Relaxed structures: P6/mmm ThNi2(10-10) on I4/m Nb5Te4(110)

7 cells of ThNi2(10-10) on 4 of Nb5Te4(110), with [2-423] along [1-13]; the film is strained by +4.2% and −3.4% in the plane and −1.3% along its normal. The learned potential PET-MAD placed the film on the substrate, for up to three pairs of terminations. DFT then relaxed up to 6 Å on each side of the interface, with the rest of the substrate held and the rest of the film rigid, and the same atoms of each slab alone.

The interface (40 Nb, 56 Ni, 32 Te and 28 Th atoms), relaxed in r2SCAN+rVV10:
156
Lattice="5.527 7.309 0 -9.2116 7.309 0 0 0 40.32" pbc="T T F"
Te -1.842 1.659 7.322
Te -7.369 8.968 7.322
Te -3.685 8.968 7.322
Te 0 8.968 7.322
Nb -5.529 6.927 8.02
Nb -1.844 6.927 8.02
Nb 1.84 6.927 8.02
Nb -3.687 14.236 8.02
Te -3.686 4.812 8.085
Te -0.001 4.812 8.085
Te -5.528 12.121 8.085
Te -1.843 12.121 8.085
Nb 0 2.356 9.442
Nb -5.527 9.665 9.442
Nb -1.843 9.665 9.442
Nb 1.842 9.665 9.442
Nb -7.369 7.412 9.964
Nb -3.685 7.412 9.964
Nb 0 7.412 9.964
Nb 3.685 7.412 9.964
Nb -5.526 5.101 10.298
Nb -1.841 5.101 10.298
Nb 1.843 5.101 10.298
Nb -3.683 12.41 10.298
Te -1.842 2.594 11.601
Te 1.842 2.594 11.601
Te -3.684 9.903 11.601
Te 0 9.903 11.601
Nb 0 0.502 12.106
Nb -5.527 7.811 12.106
Nb -1.842 7.811 12.106
Nb 1.842 7.811 12.106
Te -3.685 5.667 12.386
Te 0 5.667 12.386
Te 3.685 5.667 12.386
Te -1.842 12.976 12.386
Te 0 1.642 14.637
Te -5.527 8.95 14.637
Te -1.842 8.95 14.637
Te 1.842 8.95 14.637
Nb -7.369 6.807 14.917
Nb -3.685 6.807 14.917
Nb 0 6.807 14.917
Nb 3.685 6.807 14.917
Te 1.827 4.738 15.402
Te -5.521 4.748 15.459
Te -1.858 4.778 15.617
Te -3.651 12.069 15.565
Nb -1.761 2.179 16.689
Nb -3.677 9.5 16.668
Nb -0.039 9.544 16.673
Nb -7.419 9.571 16.659
Nb 1.842 7.281 17.143
Nb -5.584 7.32 17.165
Nb -1.816 7.306 17.176
Nb -3.653 14.565 17.174
Nb 3.576 5.034 17.557
Nb 0.123 5.055 17.62
Nb -3.854 5.173 17.682
Nb -1.692 12.385 17.668
Te 1.876 9.911 18.69
Te 0.044 2.468 18.824
Te -5.615 9.847 18.772
Te -1.876 9.721 18.855
Nb 3.647 7.713 19.417
Nb -7.32 7.646 19.536
Nb -3.972 7.79 19.529
Nb 0.32 7.792 19.594
Te 1.968 5.454 19.73
Te -1.85 5.703 19.661
Te -3.689 12.803 19.656
Te -5.527 5.413 20.019
Ni 0.015 4.34 20.663
Ni -1.829 7.944 21.018
Ni 2.202 9.163 20.993
Ni -0.77 10.217 21.048
Ni -0.717 1.959 21.108
Ni -3.376 10.219 21.054
Ni -5.726 9.342 21.199
Ni -3.422 6 21.622
Ni -1.994 12.31 21.626
Ni -8.869 7.2 21.652
Ni -2.017 3.782 21.816
Ni 1.864 6.656 21.787
Ni -3.967 8.183 22.209
Ni 0.31 8.447 22.177
Th 1.247 3.008 22.838
Th -4.581 12.309 22.83
Th -4.449 3.94 23.028
Th -0.8 6.109 22.996
Th -6.262 7.128 22.98
Th 3.335 8.315 23.298
Th -2.204 9.58 23.377
Ni -5.221 9.808 23.59
Ni 2.1 5.705 24.02
Ni -3.436 6.604 24.029
Ni -8.762 7.593 24.106
Ni -1.711 12.121 24.123
Ni -1.469 3.626 24.195
Ni 0.39 8.68 24.473
Ni -6.989 8.898 25.197
Ni 0.443 4.526 25.26
Ni -5.226 5.563 25.285
Ni 4.101 6.521 25.297
Ni -1.608 7.617 25.305
Ni 2.207 9.921 25.328
Ni -3.656 10.964 25.259
Th -0.568 1.99 26.459
Th -2.41 5.123 26.459
Th 1.274 7.211 26.459
Th -4.253 8.255 26.459
Th -0.568 10.344 26.459
Th -6.095 11.388 26.459
Th -2.41 13.476 26.459
Ni 0.356 4.6 27.642
Ni -5.171 5.644 27.642
Ni 4.04 6.689 27.642
Ni -1.487 7.733 27.642
Ni -7.014 8.777 27.642
Ni 2.198 9.821 27.642
Ni -3.329 10.865 27.642
Ni -1.486 3.557 28.7
Ni 2.198 5.645 28.7
Ni -3.329 6.689 28.7
Ni -8.856 7.733 28.7
Ni 0.356 8.777 28.7
Ni -5.171 9.822 28.7
Ni -1.486 11.91 28.7
Th 1.272 3.031 29.851
Th -4.255 4.075 29.851
Th -0.57 6.164 29.851
Th -6.097 7.208 29.851
Th 3.115 8.252 29.851
Th -2.412 9.296 29.851
Th -4.255 12.429 29.851
Ni -1.49 3.553 31.06
Ni 2.194 5.641 31.06
Ni -3.333 6.685 31.06
Ni -8.86 7.729 31.06
Ni 0.352 8.774 31.06
Ni -5.175 9.818 31.06
Ni -1.49 11.906 31.06
Ni 0.354 4.593 32.379
Ni -5.172 5.637 32.379
Ni 4.039 6.681 32.379
Ni -1.488 7.725 32.379
Ni -7.015 8.769 32.379
Ni 2.197 9.814 32.379
Ni -3.33 10.858 32.379
Th -0.572 1.98 33.072
Th -2.415 5.113 33.072
Th 1.27 7.201 33.072
Th -4.257 8.245 33.072
Th -0.573 10.334 33.072
Th -6.099 11.378 33.072
Th -2.415 13.466 33.072

The strained slab of P6/mmm ThNi2(10-10) alone (56 Ni and 28 Th atoms), relaxed in r2SCAN+rVV10:
84
Lattice="5.527 7.309 0 -9.2116 7.309 0 0 0 25.6" pbc="T T F"
Ni 2.486 9.134 6.781
Ni -3.159 10.134 6.786
Ni -0.753 10.068 6.764
Ni -1.666 7.826 6.896
Ni -0.821 1.021 7.319
Ni -3.958 7.791 7.327
Ni 2.309 6.742 7.398
Ni -8.127 6.901 7.442
Ni 2.448 4.376 7.5
Ni -2.648 5.661 7.461
Ni -1.592 3.438 7.605
Ni 0.508 8.357 7.617
Ni -1.72 11.98 7.585
Ni -5.316 9.749 7.703
Th -4.448 3.857 8.459
Th -4.314 12.365 8.489
Th 0.97 2.725 8.709
Th -0.327 6.08 8.669
Th -5.94 7.198 8.867
Th -2.393 9.248 9.025
Th 3.104 8.266 9.281
Ni 2.249 5.444 9.627
Ni -3.277 6.453 9.579
Ni -8.83 7.554 9.617
Ni -1.642 3.742 9.926
Ni -1.524 11.99 9.935
Ni 0.278 8.705 10.014
Ni -5.334 9.907 10.021
Ni 0.381 4.59 10.997
Ni -5.066 5.547 10.997
Ni 4.127 6.455 11.05
Ni -1.603 7.56 11.04
Ni -7.192 8.736 11.025
Ni 1.982 10.06 11.036
Ni -3.465 11.047 11.01
Th -0.613 2 12.2
Th 3.072 4.088 12.2
Th -2.455 5.133 12.2
Th 1.229 7.221 12.2
Th -4.297 8.265 12.2
Th -0.613 10.353 12.2
Th -2.455 13.486 12.2
Ni 0.311 4.61 13.384
Ni -5.216 5.654 13.384
Ni 3.995 6.698 13.384
Ni -1.532 7.743 13.384
Ni -7.059 8.787 13.384
Ni 2.153 9.831 13.384
Ni -3.374 10.875 13.384
Ni 0.311 0.434 14.442
Ni -1.531 3.567 14.442
Ni 2.153 5.655 14.442
Ni -3.374 6.699 14.442
Ni 0.311 8.787 14.442
Ni -5.216 9.831 14.442
Ni -1.531 11.92 14.442
Th 1.228 3.041 15.593
Th -4.3 4.085 15.593
Th -0.615 6.173 15.593
Th -6.142 7.218 15.593
Th 3.07 8.262 15.593
Th -2.457 9.306 15.593
Th -4.299 12.438 15.593
Ni 0.307 0.43 16.801
Ni -1.535 3.563 16.801
Ni 2.149 5.651 16.801
Ni -3.378 6.695 16.801
Ni 0.307 8.783 16.801
Ni -5.22 9.828 16.801
Ni -1.535 11.916 16.801
Ni 0.31 4.603 18.12
Ni -5.217 5.647 18.12
Ni 3.994 6.691 18.12
Ni -1.533 7.735 18.12
Ni -7.06 8.779 18.12
Ni 2.152 9.823 18.12
Ni -3.375 10.867 18.12
Th -0.617 1.99 18.813
Th 3.067 4.078 18.813
Th -2.46 5.122 18.813
Th 1.225 7.211 18.813
Th -4.302 8.255 18.813
Th -0.617 10.343 18.813
Th -2.46 13.476 18.813

The interface (40 Nb, 56 Ni, 32 Te and 28 Th atoms), relaxed in r2SCAN+rVV10:
156
Lattice="5.527 7.309 0 -9.2116 7.309 0 0 0 40.32" pbc="T T F"
Te -1.842 1.659 6.944
Te -7.369 8.968 6.944
Te -3.685 8.968 6.944
Te 0 8.968 6.944
Nb -5.529 6.927 7.642
Nb -1.844 6.927 7.642
Nb 1.84 6.927 7.642
Nb -3.687 14.236 7.642
Te -3.686 4.812 7.707
Te -0.001 4.812 7.707
Te -5.528 12.121 7.707
Te -1.843 12.121 7.707
Nb 0 2.356 9.064
Nb -5.527 9.665 9.064
Nb -1.843 9.665 9.064
Nb 1.842 9.665 9.064
Nb -7.369 7.412 9.586
Nb -3.685 7.412 9.586
Nb 0 7.412 9.586
Nb 3.685 7.412 9.586
Nb -5.526 5.101 9.921
Nb -1.841 5.101 9.921
Nb 1.843 5.101 9.921
Nb -3.683 12.41 9.921
Te -1.842 2.594 11.223
Te 1.842 2.594 11.223
Te -3.684 9.903 11.223
Te 0 9.903 11.223
Nb 0 0.502 11.728
Nb -5.527 7.811 11.728
Nb -1.842 7.811 11.728
Nb 1.842 7.811 11.728
Te -3.685 5.667 12.009
Te 0 5.667 12.009
Te 3.685 5.667 12.009
Te -1.842 12.976 12.009
Te 0 1.642 14.259
Te -5.527 8.95 14.259
Te -1.842 8.95 14.259
Te 1.842 8.95 14.259
Nb -7.369 6.807 14.54
Nb -3.685 6.807 14.54
Nb 0 6.807 14.54
Nb 3.685 6.807 14.54
Te -5.532 4.717 15.027
Te 1.854 4.709 15.031
Te -1.855 4.746 15.203
Te -3.67 12.053 15.191
Nb -3.592 9.475 16.349
Nb -0.042 9.537 16.324
Nb -1.793 2.169 16.354
Nb -7.457 9.521 16.362
Nb 1.808 7.248 16.681
Nb -5.571 7.25 16.709
Nb -1.8 7.258 16.776
Nb -3.656 14.55 16.788
Nb 0.136 4.949 17.224
Nb -3.855 5.023 17.244
Nb 3.576 5.065 17.235
Nb -1.707 12.281 17.242
Te -5.513 9.867 18.379
Te 1.808 9.843 18.493
Te -1.798 9.741 18.611
Te -0.019 2.391 18.68
Nb 0.206 7.616 18.911
Nb 3.455 7.639 18.871
Nb -7.213 7.703 18.901
Nb -3.797 7.707 18.855
Te -1.843 5.571 19.206
Te 1.849 5.376 19.387
Te -5.52 5.539 19.445
Te -3.693 13.034 19.414
Ni -5.653 8.634 20.646
Ni -4.234 3.82 20.716
Ni 2.316 8.892 20.84
Ni 1.008 3.457 20.874
Ni -3.034 9.313 20.853
Ni -1.312 7.078 21.077
Ni 3.756 6.931 21.384
Th 0.254 1.119 21.971
Th -5.39 10.769 22.038
Th -1.819 4.043 22.201
Th -0.227 9.337 22.167
Th -1.817 12.549 22.205
Th 1.405 6.231 22.342
Th -3.846 7.181 22.253
Ni -6.4 7.938 22.888
Ni -4.656 4.568 22.97
Ni 2.843 8.765 23.109
Ni -2.822 9.993 23.154
Ni 0.988 3.612 23.263
Ni -4.47 13.114 23.256
Ni -1.117 6.758 23.443
Ni -8.06 6.865 24.347
Ni -4.682 8.982 24.35
Ni -0.874 2.526 24.361
Ni 2.843 4.686 24.393
Ni -2.934 5.545 24.407
Ni 0.875 7.898 24.413
Ni -0.944 10.986 24.393
Th -3.7 3.071 25.485
Th -5.535 6.265 25.525
Th 3.721 7.308 25.469
Th -7.327 9.404 25.503
Th -3.66 11.514 25.545
Th -0.053 5.17 25.622
Th -1.892 8.36 25.583
Ni -0.919 2.603 26.744
Ni 2.765 4.692 26.744
Ni -2.762 5.736 26.744
Ni -8.289 6.78 26.744
Ni 0.923 7.824 26.744
Ni -4.604 8.868 26.744
Ni -0.919 10.957 26.744
Ni 0.924 3.65 27.851
Ni -4.603 4.695 27.851
Ni -0.919 6.783 27.851
Ni -6.446 7.827 27.851
Ni 2.766 8.871 27.851
Ni -2.761 9.915 27.851
Ni -4.603 13.048 27.851
Th -0.007 1.032 28.965
Th -1.849 4.165 28.965
Th 1.835 6.253 28.965
Th -3.692 7.297 28.965
Th -0.007 9.385 28.965
Th -5.534 10.429 28.965
Th -1.849 12.518 28.965
Ni 0.921 3.643 30.205
Ni -4.606 4.687 30.205
Ni -0.922 6.775 30.205
Ni -6.448 7.82 30.205
Ni 2.763 8.864 30.205
Ni -2.764 9.908 30.205
Ni -4.606 13.04 30.205
Ni -0.921 2.598 31.225
Ni 2.763 4.686 31.225
Ni -2.764 5.73 31.225
Ni -8.291 6.775 31.225
Ni 0.921 7.819 31.225
Ni -4.606 8.863 31.225
Ni -0.921 10.951 31.225
Th -3.703 3.109 32.446
Th -0.019 5.197 32.446
Th -5.546 6.242 32.446
Th 3.666 7.286 32.446
Th -1.861 8.33 32.446
Th -7.388 9.374 32.446
Th -3.703 11.462 32.446
Ni -0.949 2.571 33.482
Ni 2.736 4.66 33.482
Ni -2.791 5.704 33.482
Ni -8.318 6.748 33.482
Ni 0.894 7.792 33.482
Ni -4.633 8.836 33.482
Ni -0.949 10.924 33.482

The strained slab of P6/mmm ThNi2(10-10) alone (56 Ni and 28 Th atoms), relaxed in r2SCAN+rVV10:
84
Lattice="5.527 7.309 0 -9.2116 7.309 0 0 0 25.6" pbc="T T F"
Ni -4.319 4.147 6.514
Ni 2.434 9.263 6.541
Ni 1.26 3.308 6.623
Ni -6.507 8.502 6.579
Ni -2.576 9.375 6.604
Ni -1.368 7.123 6.659
Ni 3.567 7.199 7.004
Th -1.943 4.108 7.711
Th 1.443 6.114 7.654
Th -3.84 7.268 7.656
Th -5.435 10.566 7.723
Th -1.915 12.504 7.72
Th 0.189 1.17 7.847
Th -0.038 9.365 7.82
Ni -4.574 13.018 8.482
Ni -4.805 4.812 8.684
Ni -6.43 7.705 8.782
Ni 2.749 8.731 8.784
Ni -2.838 9.955 8.816
Ni 0.884 3.706 8.944
Ni -1.049 6.663 8.91
Ni 2.808 4.734 9.931
Ni -2.937 5.646 9.945
Ni -8.316 6.652 9.938
Ni 0.861 7.728 9.947
Ni -4.649 8.844 9.934
Ni -1.004 2.597 9.951
Ni -1.024 11.036 9.951
Th 3.66 7.269 11.009
Th -3.751 3.078 11.108
Th -5.584 6.24 11.126
Th -1.898 8.329 11.133
Th -3.745 11.461 11.112
Th -0.079 5.176 11.16
Th -7.377 9.384 11.158
Ni -0.964 2.584 12.315
Ni 2.721 4.673 12.315
Ni -2.806 5.717 12.315
Ni -8.333 6.761 12.315
Ni 0.878 7.805 12.315
Ni -4.648 8.849 12.315
Ni -0.964 10.938 12.315
Ni 0.879 3.631 13.422
Ni -4.648 4.676 13.422
Ni -0.963 6.764 13.422
Ni -6.49 7.808 13.422
Ni 2.721 8.852 13.422
Ni -2.805 9.896 13.422
Ni -4.648 13.029 13.422
Th -0.051 1.013 14.536
Th -1.894 4.146 14.536
Th 1.791 6.234 14.536
Th -3.736 7.278 14.536
Th -0.051 9.366 14.536
Th -5.578 10.41 14.536
Th -1.894 12.499 14.536
Ni 0.876 3.624 15.776
Ni -4.651 4.668 15.776
Ni -0.966 6.756 15.776
Ni -6.493 7.801 15.776
Ni 2.719 8.845 15.776
Ni -2.808 9.889 15.776
Ni -4.651 13.021 15.776
Ni -0.966 2.579 16.796
Ni 2.719 4.667 16.796
Ni -2.808 5.711 16.796
Ni -8.335 6.756 16.796
Ni 0.876 7.8 16.796
Ni -4.65 8.844 16.796
Ni -0.966 10.932 16.796
Th -3.748 3.09 18.017
Th -0.063 5.178 18.017
Th -5.59 6.223 18.017
Th 3.621 7.267 18.017
Th -1.905 8.311 18.017
Th -7.432 9.355 18.017
Th -3.748 11.443 18.017
Ni -0.993 2.552 19.053
Ni 2.692 4.641 19.053
Ni -2.835 5.685 19.053
Ni -8.362 6.729 19.053
Ni 0.849 7.773 19.053
Ni -4.678 8.817 19.053
Ni -0.993 10.905 19.053

The interface (40 Nb, 56 Ni, 32 Te and 28 Th atoms), relaxed in r2SCAN+rVV10:
156
Lattice="5.527 7.309 0 -9.2116 7.309 0 0 0 40.32" pbc="T T F"
Te -1.842 1.659 6.763
Te -7.369 8.968 6.763
Te -3.685 8.968 6.763
Te 0 8.968 6.763
Te -3.686 4.812 7.525
Te -0.001 4.812 7.525
Nb -5.529 6.927 7.461
Nb -1.844 6.927 7.461
Nb 1.84 6.927 7.461
Te -5.528 12.121 7.525
Te -1.843 12.121 7.525
Nb -3.687 14.236 7.461
Nb 0 2.356 8.883
Nb -5.527 9.665 8.883
Nb -1.843 9.665 8.883
Nb 1.842 9.665 8.883
Nb -7.369 7.412 9.404
Nb -3.685 7.412 9.404
Nb 0 7.412 9.404
Nb 3.685 7.412 9.404
Nb -5.526 5.101 9.739
Nb -1.841 5.101 9.739
Nb 1.843 5.101 9.739
Nb -3.683 12.41 9.739
Te -1.842 2.594 11.041
Te 1.842 2.594 11.041
Te -3.684 9.903 11.041
Te 0 9.903 11.041
Nb 0 0.502 11.546
Nb -5.527 7.811 11.546
Nb -1.842 7.811 11.546
Nb 1.842 7.811 11.546
Te -3.685 5.667 11.827
Te 0 5.667 11.827
Te 3.685 5.667 11.827
Te -1.842 12.976 11.827
Te 0 1.642 14.077
Te -5.527 8.95 14.077
Te -1.842 8.95 14.077
Te 1.842 8.95 14.077
Nb -7.369 6.807 14.358
Nb -3.685 6.807 14.358
Nb 0 6.807 14.358
Nb 3.685 6.807 14.358
Te -1.802 4.704 14.816
Te -3.693 12.029 14.863
Te -5.572 4.723 14.979
Te 1.864 4.756 15.052
Nb -0.064 9.482 16.143
Nb -1.771 2.217 16.15
Nb -7.404 9.483 16.164
Nb -3.635 9.518 16.158
Nb -5.543 7.233 16.503
Nb -9.177 7.281 16.588
Nb -1.821 7.295 16.572
Nb 1.805 7.279 16.574
Nb -3.545 5.06 16.947
Nb -0.126 5.04 17.074
Nb 3.874 5.164 17.102
Nb -2.034 12.295 17.088
Te 1.857 9.874 18.217
Te -5.492 9.985 18.269
Te 0.02 2.451 18.424
Te -1.903 9.696 18.491
Nb -4.019 7.736 18.695
Nb -7.032 7.753 18.692
Nb 3.531 7.755 18.703
Nb 0.174 7.715 18.819
Te -5.489 5.38 18.917
Te 1.84 5.501 19.085
Te -1.985 5.795 19.11
Te -3.592 13.255 19.428
Th 1.088 9.971 21.391
Th -4.554 10.731 21.363
Th 0.774 1.299 21.49
Th -0.435 4.6 21.523
Th -2.447 7.839 21.553
Th -6.309 5.718 21.835
Th 2.845 6.778 21.778
Ni -5.48 8.238 21.817
Ni 0.192 7.355 21.959
Ni -1.802 2.132 22.16
Ni 2.028 3.825 22.426
Ni -3.321 5.059 22.531
Ni -1.77 10.451 22.525
Ni -3.516 13.354 22.599
Ni -1.415 6.197 23.549
Ni -3.765 9.233 23.523
Ni 1.841 8.418 23.626
Ni -5.388 12.243 23.598
Ni 0.093 2.861 23.661
Ni -7.167 7.322 23.689
Ni 0.262 11.329 23.69
Th -2.525 3.55 24.76
Th -4.351 6.692 24.83
Th -0.752 8.758 24.793
Th -6.285 9.761 24.758
Th 1.125 5.613 24.861
Th 4.747 7.681 24.88
Th -2.632 11.84 24.861
Ni -3.477 9.252 25.947
Ni 0.222 2.999 26.033
Ni -1.653 6.132 25.95
Ni -7.158 7.177 26.03
Ni 2.029 8.242 25.979
Ni 0.21 11.37 26.05
Ni -5.331 12.412 25.997
Ni -1.639 1.963 27.091
Ni 2.046 4.051 27.091
Ni -3.481 5.095 27.091
Ni 0.203 7.184 27.091
Ni -5.323 8.228 27.091
Ni -1.639 10.316 27.091
Ni -3.481 13.448 27.091
Th -0.721 4.571 28.274
Th -6.247 5.615 28.274
Th 2.964 6.659 28.274
Th -2.563 7.703 28.274
Th -8.09 8.747 28.274
Th 1.122 9.791 28.274
Th -4.405 10.836 28.274
Ni -1.645 1.955 29.428
Ni 2.039 4.043 29.428
Ni -3.488 5.087 29.428
Ni 0.197 7.176 29.428
Ni -5.33 8.22 29.428
Ni -1.645 10.308 29.428
Ni -3.488 13.441 29.428
Ni 0.198 2.998 30.491
Ni -1.645 6.131 30.491
Ni -7.171 7.175 30.491
Ni 2.04 8.219 30.491
Ni -3.487 9.263 30.491
Ni 0.198 11.351 30.491
Ni -5.329 12.395 30.491
Th -2.565 3.519 31.728
Th 1.119 5.608 31.728
Th -4.407 6.652 31.728
Th 4.804 7.696 31.728
Th -0.723 8.74 31.728
Th -6.25 9.784 31.728
Th -2.565 11.872 31.728
Ni 0.195 2.988 32.827
Ni -1.647 6.121 32.827
Ni -7.174 7.165 32.827
Ni 2.038 8.209 32.827
Ni -3.489 9.253 32.827
Ni 0.195 11.341 32.827
Ni -5.332 12.386 32.827
Ni -1.646 1.944 33.676
Ni 2.039 4.033 33.676
Ni -3.488 5.077 33.676
Ni 0.196 7.165 33.676
Ni -5.331 8.209 33.676
Ni -1.646 10.297 33.676
Ni -3.488 13.43 33.676

The strained slab of P6/mmm ThNi2(10-10) alone (56 Ni and 28 Th atoms), relaxed in r2SCAN+rVV10:
84
Lattice="5.527 7.309 0 -9.2116 7.309 0 0 0 25.6" pbc="T T F"
Th -0.741 4.572 6.762
Th -6.269 5.616 6.764
Th 2.942 6.66 6.764
Th -2.585 7.704 6.765
Th -8.113 8.747 6.763
Th 1.098 9.791 6.762
Th -4.428 10.836 6.761
Ni -1.666 1.962 7.364
Ni 2.02 4.048 7.363
Ni -3.506 5.092 7.367
Ni 0.178 7.182 7.363
Ni -5.35 8.226 7.364
Ni -1.666 10.315 7.364
Ni -3.507 13.446 7.365
Ni 0.176 3.005 8.769
Ni -1.664 6.137 8.769
Ni -7.193 7.181 8.769
Ni 2.018 8.226 8.769
Ni -3.51 9.27 8.769
Ni 0.175 11.357 8.769
Ni -5.352 12.4 8.768
Th -2.583 3.53 9.937
Th 1.102 5.619 9.938
Th -4.425 6.663 9.94
Th 4.786 7.707 9.939
Th -0.741 8.751 9.939
Th -6.268 9.795 9.938
Th -2.584 11.883 9.938
Ni 0.189 3.014 11.175
Ni -1.653 6.146 11.176
Ni -7.18 7.19 11.176
Ni 2.032 8.234 11.175
Ni -3.495 9.279 11.175
Ni 0.189 11.367 11.175
Ni -5.338 12.412 11.175
Ni -1.653 1.97 12.225
Ni 2.032 4.059 12.225
Ni -3.495 5.103 12.225
Ni 0.189 7.191 12.225
Ni -5.338 8.235 12.225
Ni -1.653 10.324 12.225
Ni -3.495 13.456 12.225
Th -0.735 4.579 13.409
Th -6.262 5.623 13.409
Th 2.95 6.667 13.409
Th -2.577 7.711 13.409
Th -8.104 8.755 13.409
Th 1.108 9.799 13.409
Th -4.419 10.843 13.409
Ni -1.659 1.963 14.562
Ni 2.025 4.051 14.562
Ni -3.502 5.095 14.562
Ni 0.183 7.183 14.562
Ni -5.344 8.227 14.562
Ni -1.659 10.316 14.562
Ni -3.502 13.448 14.562
Ni 0.184 3.006 15.625
Ni -1.659 6.138 15.625
Ni -7.186 7.182 15.625
Ni 2.026 8.227 15.625
Ni -3.501 9.271 15.625
Ni 0.184 11.359 15.625
Ni -5.343 12.403 15.625
Th -2.579 3.527 16.862
Th 1.105 5.615 16.862
Th -4.422 6.659 16.862
Th 4.79 7.704 16.862
Th -0.737 8.748 16.862
Th -6.264 9.792 16.862
Th -2.579 11.88 16.862
Ni 0.181 2.996 17.961
Ni -1.661 6.128 17.961
Ni -7.188 7.173 17.961
Ni 2.023 8.217 17.961
Ni -3.504 9.261 17.961
Ni 0.181 11.349 17.961
Ni -5.346 12.393 17.961
Ni -1.66 1.952 18.811
Ni 2.024 4.04 18.811
Ni -3.503 5.085 18.811
Ni 0.182 7.173 18.811
Ni -5.345 8.217 18.811
Ni -1.66 10.305 18.811
Ni -3.503 13.438 18.811
